Relaxed structures: Im-3m Li(100) on P63/mcm Ta5N6(10-10)

9 cells of Li(100) on 2 of Ta5N6(10-10), with [010] along [1-210]; the film is strained by −0.2% and −0.7% in the plane and +0.9% along its normal. The learned potential PET-MAD placed the film on the substrate, for up to three pairs of terminations. DFT then relaxed up to 6 Å on each side of the interface, with the rest of the substrate held and the rest of the film rigid, and the same atoms of each slab alone.

The interface (Li63N72Ta60), relaxed in r2SCAN+rVV10:
195
Lattice="10.3499 0 0 0 10.404 0 0 0 38.4" pbc="T T F"
N 0.916 3.616 7.119
N 6.091 3.616 7.119
N 4.46 6.543 7.122
N 9.635 6.543 7.122
Ta 0.77 7.78 7.225
Ta 5.945 7.78 7.225
Ta 0.068 4.936 8.155
Ta 5.243 4.936 8.155
N 3.521 1.212 8.487
N 8.696 1.212 8.487
Ta 1.974 2.66 8.459
Ta 7.148 2.66 8.459
N 1.685 6.419 8.479
N 6.86 6.419 8.479
Ta 3.436 7.754 8.519
Ta 8.611 7.754 8.519
N 1.752 9.134 8.45
N 6.927 9.134 8.45
N 3.523 3.985 8.623
N 8.698 3.985 8.623
Ta 5.083 10.299 8.608
Ta 10.258 10.299 8.608
N 0.9 1.29 9.843
N 6.075 1.29 9.843
N 0.954 3.916 9.875
N 6.129 3.916 9.875
Ta 2.525 10.389 9.922
Ta 7.7 10.389 9.922
Ta 4.375 2.572 10.047
Ta 9.55 2.572 10.047
Ta 2.63 5.287 10.004
Ta 7.805 5.287 10.004
N 4.285 6.474 9.998
N 9.46 6.474 9.998
N 4.3 9.145 10
N 9.475 9.145 10
Ta 0.823 7.768 10.083
Ta 5.998 7.768 10.083
N 3.407 1.244 11.49
N 8.582 1.244 11.49
Ta 1.705 2.599 11.48
Ta 6.88 2.599 11.48
N 3.424 3.941 11.488
N 8.599 3.941 11.488
N 1.722 6.466 11.521
N 6.897 6.466 11.521
Ta 3.478 7.809 11.515
Ta 8.653 7.809 11.515
N 1.746 9.142 11.503
N 6.921 9.142 11.503
Ta 4.337 2.601 12.941
Ta 9.512 2.601 12.941
Ta 0.838 7.803 12.941
Ta 6.013 7.803 12.941
Ta 2.587 0 12.984
Ta 7.762 0 12.984
N 0.881 1.263 13.016
N 6.056 1.263 13.016
N 0.881 3.939 13.016
N 6.056 3.939 13.016
Ta 2.587 5.202 12.984
Ta 7.762 5.202 12.984
N 4.294 6.465 13.016
N 9.469 6.465 13.016
N 4.294 9.141 13.016
N 9.469 9.141 13.016
N 3.469 1.263 14.445
N 8.643 1.263 14.445
N 3.469 3.939 14.445
N 8.643 3.939 14.445
N 1.706 6.465 14.445
N 6.881 6.465 14.445
N 1.706 9.141 14.445
N 6.881 9.141 14.445
Ta 0 0 14.477
Ta 5.175 0 14.477
Ta 1.75 2.601 14.52
Ta 6.925 2.601 14.52
Ta 0 5.202 14.477
Ta 5.175 5.202 14.477
Ta 3.425 7.803 14.52
Ta 8.6 7.803 14.52
N 0.827 1.27 15.955
N 6.009 1.263 15.957
Ta 4.268 2.609 15.963
Ta 9.441 2.615 15.969
N 0.819 3.949 15.96
N 5.997 3.948 15.963
N 4.367 6.449 15.969
N 9.532 6.453 15.969
Ta 0.904 7.803 15.964
Ta 6.083 7.796 15.969
N 4.354 9.141 15.974
N 9.522 9.146 15.976
Ta 1.744 2.594 17.412
Ta 6.925 2.592 17.415
Ta 3.413 7.797 17.424
Ta 8.589 7.788 17.434
Ta 5.165 0.03 17.469
Ta 10.328 0.044 17.463
N 3.474 1.262 17.488
N 8.65 1.267 17.499
N 3.475 3.932 17.47
N 8.649 3.94 17.507
Ta 0.009 5.21 17.524
Ta 5.201 5.21 17.539
N 1.721 6.476 17.466
N 6.904 6.467 17.486
N 1.681 9.132 17.484
N 6.852 9.11 17.5
N 0.863 3.952 18.932
Ta 2.626 5.213 18.938
Ta 0.779 7.766 18.943
N 4.272 9.19 18.922
N 9.446 9.177 18.915
N 6.048 1.242 18.966
N 0.869 1.253 18.974
Ta 4.307 2.602 18.965
Ta 9.493 2.608 18.995
N 6.037 3.94 18.952
Ta 7.783 5.214 19.017
N 4.293 6.444 19.032
N 9.481 6.442 19.022
Ta 5.951 7.729 18.968
Ta 2.537 10.292 19.081
Ta 7.7 10.253 19.098
Ta 6.983 2.625 20.314
Ta 1.809 2.677 20.326
Li 3.41 7.845 20.279
Li 5.103 0.024 20.432
N 8.517 1.237 20.416
N 3.324 1.279 20.417
Li 5.15 5.164 20.426
Li 0.223 5.324 20.367
Li 8.509 7.742 20.432
N 1.707 9.103 20.373
N 6.842 9.11 20.398
Li 10.308 10.319 20.381
Li 8.888 4.164 21.727
Li 1.407 7.807 21.73
Li 2.467 10.356 21.801
Li 7.533 10.399 21.787
Li 4.194 2.313 21.868
Li 6.262 8.114 21.916
Li 9.561 1.797 22.019
Li 2.716 5.209 22.08
Li 6.732 5.368 22.481
Li 6.572 2.494 23.19
Li 9.84 9.114 23.237
Li 10.055 6.055 23.25
Li 1.188 3.378 23.514
Li 4.848 0.223 24.126
Li 4.507 7.346 24.083
Li 4.496 4.106 24.295
Li 1.328 0.559 24.359
Li 7.911 7.48 24.433
Li 8.185 0.571 24.602
Li 8.347 3.963 24.592
Li 1.574 7.554 24.587
Li 3.006 2.248 26.185
Li 6.456 2.248 26.185
Li 9.906 2.248 26.185
Li 3.006 5.716 26.185
Li 6.456 5.716 26.185
Li 9.906 5.716 26.185
Li 3.006 9.184 26.185
Li 6.456 9.184 26.185
Li 9.906 9.184 26.185
Li 1.281 0.518 27.883
Li 4.731 0.518 27.883
Li 8.181 0.518 27.883
Li 1.281 3.986 27.883
Li 4.731 3.986 27.883
Li 8.181 3.986 27.883
Li 1.281 7.454 27.883
Li 4.731 7.454 27.883
Li 8.181 7.454 27.883
Li 3.007 2.259 29.578
Li 6.457 2.259 29.578
Li 9.907 2.259 29.578
Li 3.007 5.727 29.578
Li 6.457 5.727 29.578
Li 9.907 5.727 29.578
Li 3.007 9.195 29.578
Li 6.457 9.195 29.578
Li 9.907 9.195 29.578
Li 1.282 0.528 31.442
Li 4.732 0.528 31.442
Li 8.182 0.528 31.442
Li 1.282 3.996 31.442
Li 4.732 3.996 31.442
Li 8.182 3.996 31.442
Li 1.282 7.464 31.442
Li 4.732 7.464 31.442
Li 8.182 7.464 31.442

The strained slab of Im-3m Li(100) alone (Li63), relaxed in r2SCAN+rVV10:
63
Lattice="10.3499 0 0 0 10.404 0 0 0 24" pbc="T T F"
Li 1.273 0.51 6.692
Li 4.723 0.51 6.692
Li 8.173 0.51 6.692
Li 1.273 3.978 6.692
Li 4.723 3.978 6.692
Li 8.173 3.978 6.692
Li 1.273 7.446 6.692
Li 4.723 7.446 6.692
Li 8.173 7.446 6.692
Li 2.998 2.241 8.571
Li 6.448 2.241 8.571
Li 9.898 2.241 8.571
Li 2.998 5.709 8.571
Li 6.448 5.709 8.571
Li 9.898 5.709 8.571
Li 2.998 9.177 8.571
Li 6.448 9.177 8.571
Li 9.898 9.177 8.571
Li 1.273 0.503 10.337
Li 4.723 0.503 10.337
Li 8.173 0.503 10.337
Li 1.273 3.971 10.337
Li 4.723 3.971 10.337
Li 8.173 3.971 10.337
Li 1.273 7.439 10.337
Li 4.723 7.439 10.337
Li 8.173 7.439 10.337
Li 2.998 2.234 12.001
Li 6.448 2.234 12.001
Li 9.898 2.234 12.001
Li 2.998 5.702 12.001
Li 6.448 5.702 12.001
Li 9.898 5.702 12.001
Li 2.998 9.17 12.001
Li 6.448 9.17 12.001
Li 9.898 9.17 12.001
Li 1.272 0.504 13.699
Li 4.723 0.504 13.699
Li 8.172 0.504 13.699
Li 1.272 3.972 13.699
Li 4.723 3.972 13.699
Li 8.172 3.972 13.699
Li 1.272 7.44 13.699
Li 4.723 7.44 13.699
Li 8.172 7.44 13.699
Li 2.999 2.245 15.394
Li 6.449 2.245 15.394
Li 9.899 2.245 15.394
Li 2.999 5.713 15.394
Li 6.449 5.713 15.394
Li 9.899 5.713 15.394
Li 2.999 9.181 15.394
Li 6.449 9.181 15.394
Li 9.899 9.181 15.394
Li 1.274 0.513 17.258
Li 4.724 0.513 17.258
Li 8.174 0.513 17.258
Li 1.274 3.982 17.258
Li 4.724 3.982 17.258
Li 8.174 3.982 17.258
Li 1.274 7.449 17.258
Li 4.724 7.449 17.258
Li 8.174 7.449 17.258

The interface (Li63N72Ta60), relaxed in r2SCAN+rVV10:
195
Lattice="10.3499 0 0 0 10.404 0 0 0 38.4" pbc="T T F"
N 3.532 1.222 7.549
N 8.707 1.222 7.549
N 3.536 3.979 7.548
N 8.711 3.979 7.548
Ta 2.013 2.604 7.649
Ta 7.188 2.604 7.649
N 1.65 6.424 7.552
N 6.825 6.424 7.552
N 1.645 9.18 7.55
N 6.82 9.18 7.55
Ta 0.002 0.001 7.72
Ta 5.177 0.001 7.72
Ta 0.005 5.198 7.711
Ta 5.181 5.198 7.711
Ta 3.166 7.8 7.652
Ta 8.34 7.8 7.652
N 0.881 1.255 9.016
N 6.056 1.255 9.016
N 0.877 3.95 9.025
N 6.052 3.95 9.025
Ta 2.592 5.195 9.03
Ta 7.767 5.195 9.03
N 4.299 6.455 9.016
N 9.474 6.455 9.016
N 4.298 9.146 9.02
N 9.473 9.146 9.02
Ta 2.593 10.402 9.033
Ta 7.768 10.402 9.033
Ta 4.394 2.602 9.051
Ta 9.569 2.602 9.051
Ta 0.782 7.803 9.051
Ta 5.957 7.803 9.051
N 3.427 1.274 10.56
N 8.602 1.274 10.56
Ta 1.699 2.6 10.564
Ta 6.874 2.6 10.564
N 3.428 3.926 10.561
N 8.603 3.926 10.561
N 1.753 6.478 10.56
N 6.928 6.478 10.56
Ta 3.479 7.8 10.568
Ta 8.654 7.8 10.568
N 1.751 9.126 10.56
N 6.926 9.126 10.56
Ta 2.588 0.001 12.026
Ta 7.763 0.001 12.026
Ta 4.342 2.6 11.993
Ta 9.517 2.6 11.993
Ta 2.583 5.202 12.027
Ta 7.758 5.202 12.027
Ta 0.834 7.804 11.994
Ta 6.009 7.804 11.994
N 0.884 1.262 12.065
N 6.059 1.262 12.065
N 0.882 3.938 12.065
N 6.057 3.938 12.065
N 4.293 6.462 12.069
N 9.468 6.462 12.069
N 4.293 9.142 12.066
N 9.468 9.142 12.066
Ta 0 0 13.531
Ta 5.175 0 13.531
N 3.469 1.263 13.499
N 8.643 1.263 13.499
N 3.469 3.939 13.499
N 8.643 3.939 13.499
Ta 0 5.202 13.531
Ta 5.175 5.202 13.531
N 1.706 6.465 13.499
N 6.881 6.465 13.499
N 1.706 9.141 13.499
N 6.881 9.141 13.499
Ta 1.75 2.601 13.574
Ta 6.925 2.601 13.574
Ta 3.425 7.803 13.574
Ta 8.6 7.803 13.574
N 0.824 1.259 15.024
N 6 1.259 15.025
Ta 4.271 2.601 15.026
Ta 9.446 2.601 15.025
N 0.826 3.943 15.026
N 5.998 3.946 15.027
N 4.349 6.456 15.024
N 9.522 6.457 15.026
Ta 0.9 7.8 15.023
Ta 6.076 7.801 15.023
N 4.346 9.143 15.022
N 9.519 9.143 15.023
Ta 1.758 2.601 16.476
Ta 6.931 2.601 16.475
Ta 5.173 5.197 16.529
Ta 10.348 5.195 16.52
N 1.688 6.466 16.547
N 6.864 6.47 16.549
Ta 3.413 7.798 16.471
Ta 8.587 7.802 16.478
N 1.688 9.131 16.543
N 6.863 9.133 16.549
Ta 5.173 10.399 16.51
Ta 10.339 10.402 16.511
N 3.485 1.272 16.553
N 8.656 1.271 16.553
N 3.481 3.929 16.559
N 8.656 3.932 16.554
N 0.88 1.237 17.998
N 6.054 1.236 17.999
N 0.882 3.96 18.013
N 6.053 3.961 18.015
N 4.287 6.439 18.013
N 9.461 6.442 18.009
Ta 0.794 7.801 18.04
Ta 5.971 7.798 18.047
N 4.288 9.16 18
N 9.464 9.162 18.007
Ta 4.371 2.602 18.061
Ta 9.55 2.602 18.057
Ta 2.583 5.205 18.112
Ta 7.753 5.207 18.108
Ta 2.582 10.396 18.09
Ta 7.761 10.397 18.113
Ta 1.821 2.582 19.416
Ta 7.001 2.6 19.412
Ta 3.352 7.801 19.414
Ta 8.528 7.812 19.437
N 1.755 9.138 19.441
Li 5.153 0.016 19.508
Li 10.321 0.039 19.519
N 3.382 1.258 19.479
N 8.56 1.268 19.473
N 3.38 3.924 19.482
N 8.575 3.927 19.46
N 1.767 6.471 19.467
N 6.957 6.477 19.474
N 6.936 9.129 19.462
Li 10.327 5.208 19.59
Li 5.168 5.202 19.663
Li 0.945 7.848 20.744
Li 6.017 7.797 20.756
Li 4.252 2.611 20.864
Li 9.48 2.616 20.871
Li 2.582 5.159 20.915
Li 7.769 5.153 20.899
Li 2.465 10.36 20.877
Li 7.639 10.402 20.966
Li 6.697 2.733 22.31
Li 10.136 9.814 22.305
Li 4.793 10.153 22.289
Li 3.786 7.347 22.354
Li 8.102 7.474 22.435
Li 0.196 6.258 22.622
Li 1.501 2.154 22.806
Li 5.548 5.173 23.465
Li 8.736 4.664 23.862
Li 2.011 8.709 23.917
Li 8.77 1.424 23.962
Li 2.314 4.974 23.961
Li 5.768 8.469 24.185
Li 5.331 1.591 24.255
Li 9.042 8.562 24.518
Li 0.334 3.299 25.753
Li 3.784 3.299 25.753
Li 7.234 3.299 25.753
Li 0.334 6.767 25.753
Li 3.784 6.767 25.753
Li 7.234 6.767 25.753
Li 0.334 10.235 25.753
Li 3.784 10.235 25.753
Li 7.234 10.235 25.753
Li 2.059 1.57 27.451
Li 5.509 1.57 27.451
Li 8.959 1.57 27.451
Li 2.059 5.038 27.451
Li 5.509 5.038 27.451
Li 8.959 5.038 27.451
Li 2.059 8.505 27.451
Li 5.509 8.505 27.451
Li 8.959 8.505 27.451
Li 0.335 3.311 29.146
Li 3.785 3.311 29.146
Li 7.235 3.311 29.146
Li 0.335 6.779 29.146
Li 3.785 6.779 29.146
Li 7.235 6.779 29.146
Li 0.335 10.247 29.146
Li 3.785 10.247 29.146
Li 7.235 10.247 29.146
Li 2.06 1.579 31.009
Li 5.51 1.579 31.009
Li 8.96 1.579 31.009
Li 2.06 5.047 31.009
Li 5.51 5.047 31.009
Li 8.96 5.047 31.009
Li 2.06 8.515 31.009
Li 5.51 8.515 31.009
Li 8.96 8.515 31.009

The interface (Li63N72Ta60), relaxed in r2SCAN+rVV10:
195
Lattice="10.3499 0 0 0 10.404 0 0 0 38.4" pbc="T T F"
N 0.755 1.296 7.313
N 5.93 1.296 7.313
N 0.753 3.904 7.317
N 5.928 3.904 7.317
N 4.422 6.496 7.319
N 9.597 6.496 7.319
N 4.42 9.104 7.321
N 9.595 9.104 7.321
Ta 4.464 2.599 7.359
Ta 9.639 2.599 7.359
Ta 0.707 7.8 7.365
Ta 5.882 7.8 7.365
Ta 0.002 0.002 8.547
Ta 5.177 0.002 8.547
Ta 5.173 5.198 8.551
Ta 10.348 5.198 8.551
N 3.481 1.267 8.703
N 8.656 1.267 8.703
Ta 1.764 2.6 8.679
Ta 6.939 2.6 8.679
N 3.478 3.93 8.704
N 8.653 3.93 8.704
N 1.696 6.47 8.705
N 6.871 6.47 8.705
Ta 3.412 7.803 8.682
Ta 8.587 7.803 8.682
N 1.696 9.133 8.707
N 6.871 9.133 8.707
Ta 2.588 0.004 10.218
Ta 7.763 0.004 10.218
N 0.917 1.269 10.197
N 6.092 1.269 10.197
N 0.918 3.928 10.195
N 6.093 3.928 10.195
Ta 2.589 5.204 10.216
Ta 7.764 5.204 10.216
N 4.258 6.473 10.197
N 9.433 6.473 10.197
N 4.255 9.13 10.195
N 9.43 9.13 10.195
Ta 4.379 2.598 10.284
Ta 9.554 2.598 10.284
Ta 0.797 7.801 10.286
Ta 5.972 7.801 10.286
N 3.441 1.254 11.713
N 8.616 1.254 11.713
Ta 1.708 2.6 11.716
Ta 6.883 2.6 11.716
N 3.442 3.945 11.71
N 8.617 3.945 11.71
N 1.736 6.459 11.711
N 6.911 6.459 11.711
Ta 3.468 7.803 11.718
Ta 8.643 7.803 11.718
N 1.734 9.145 11.71
N 6.909 9.145 11.71
Ta 2.587 0 13.207
Ta 7.762 0 13.207
N 0.881 1.263 13.239
N 6.056 1.263 13.239
Ta 4.337 2.601 13.164
Ta 9.512 2.601 13.164
N 0.881 3.939 13.239
N 6.056 3.939 13.239
Ta 2.587 5.202 13.207
Ta 7.762 5.202 13.207
N 4.294 6.465 13.239
N 9.469 6.465 13.239
Ta 0.838 7.803 13.164
Ta 6.013 7.803 13.164
N 4.294 9.141 13.239
N 9.469 9.141 13.239
Ta 0.002 0 14.742
N 8.649 1.248 14.665
N 3.471 1.252 14.664
Ta 1.749 2.6 14.739
Ta 6.925 2.599 14.738
N 8.646 3.946 14.664
N 3.474 3.95 14.664
Ta 5.177 5.203 14.743
N 1.703 6.453 14.66
N 6.878 6.453 14.665
Ta 3.427 7.802 14.738
Ta 8.601 7.802 14.738
N 1.703 9.151 14.665
N 6.876 9.151 14.662
Ta 5.176 0.005 14.767
Ta -0.001 5.193 14.754
N 5.988 1.248 16.205
N 0.838 1.261 16.193
Ta 4.267 2.602 16.182
Ta 9.442 2.59 16.184
N 0.818 3.942 16.197
N 6.016 3.925 16.187
N 4.336 6.473 16.193
N 9.527 6.457 16.189
Ta 0.911 7.801 16.18
Ta 6.086 7.802 16.184
N 4.349 9.149 16.193
N 9.516 9.133 16.191
N 8.642 1.246 17.711
N 3.471 1.285 17.695
Ta 1.771 2.596 17.666
Ta 6.94 2.596 17.666
N 3.459 3.946 17.708
N 8.643 3.913 17.695
Ta 5.165 5.187 17.701
N 1.73 6.465 17.658
N 6.878 6.454 17.703
Ta 3.403 7.792 17.679
Ta 8.581 7.806 17.674
N 1.713 9.143 17.712
N 6.908 9.13 17.665
Ta 0.008 10.387 17.722
Ta 0.003 5.226 17.768
Ta 5.162 10.361 17.8
Ta 4.434 2.582 19.139
Ta 9.631 2.602 19.125
Ta 7.8 5.214 19.117
Ta 0.735 7.739 19.116
Ta 5.893 7.869 19.115
N 0.888 1.215 19.188
N 6.075 1.252 19.233
N 0.904 3.946 19.231
N 6.068 3.981 19.183
Ta 2.551 5.21 19.163
N 4.292 6.391 19.195
N 9.457 9.188 19.208
Ta 2.635 10.402 19.155
Ta 7.734 10.379 19.165
N 9.425 6.456 19.275
N 4.229 9.124 19.332
Li 1.713 2.593 20.536
Li 6.829 2.647 20.505
Li 5.267 5.228 20.56
Li 10.333 5.172 20.602
Li 3.453 7.602 20.552
Li 8.633 7.837 20.552
Li 0.007 10.358 20.608
Li 5.223 10.373 20.626
Li 9.013 2.794 21.803
Li 3.817 1.82 22.034
Li 6.491 8.015 22.014
Li 2.692 9.633 22.019
Li 0.959 7.431 22.135
Li 3.277 4.615 22.194
Li 7.672 5.164 22.241
Li 7.683 0.439 22.287
Li 0.712 1.209 23.06
Li 0.616 4.374 23.188
Li 5.898 2.905 23.942
Li 9.347 9.392 24.093
Li 5.402 9.864 24.095
Li 5.524 6.229 24.164
Li 9.153 6.359 24.334
Li 2.4 6.438 24.403
Li 9.017 2.749 24.586
Li 2.487 2.755 24.569
Li 2.271 9.673 24.667
Li 0.55 1.06 26.133
Li 4 1.06 26.133
Li 7.45 1.06 26.133
Li 0.55 4.528 26.133
Li 4 4.528 26.133
Li 7.45 4.528 26.133
Li 0.55 7.996 26.133
Li 4 7.996 26.133
Li 7.45 7.996 26.133
Li 2.275 2.799 27.831
Li 5.725 2.799 27.831
Li 9.175 2.799 27.831
Li 2.275 6.267 27.831
Li 5.725 6.267 27.831
Li 9.175 6.267 27.831
Li 2.275 9.734 27.831
Li 5.725 9.734 27.831
Li 9.175 9.734 27.831
Li 0.552 1.072 29.526
Li 4.002 1.072 29.526
Li 7.452 1.072 29.526
Li 0.552 4.54 29.526
Li 4.002 4.54 29.526
Li 7.452 4.54 29.526
Li 0.552 8.008 29.526
Li 4.002 8.008 29.526
Li 7.452 8.008 29.526
Li 2.276 2.808 31.39
Li 5.726 2.808 31.39
Li 9.176 2.808 31.39
Li 2.276 6.276 31.39
Li 5.726 6.276 31.39
Li 9.176 6.276 31.39
Li 2.276 9.744 31.39
Li 5.726 9.744 31.39
Li 9.176 9.744 31.39
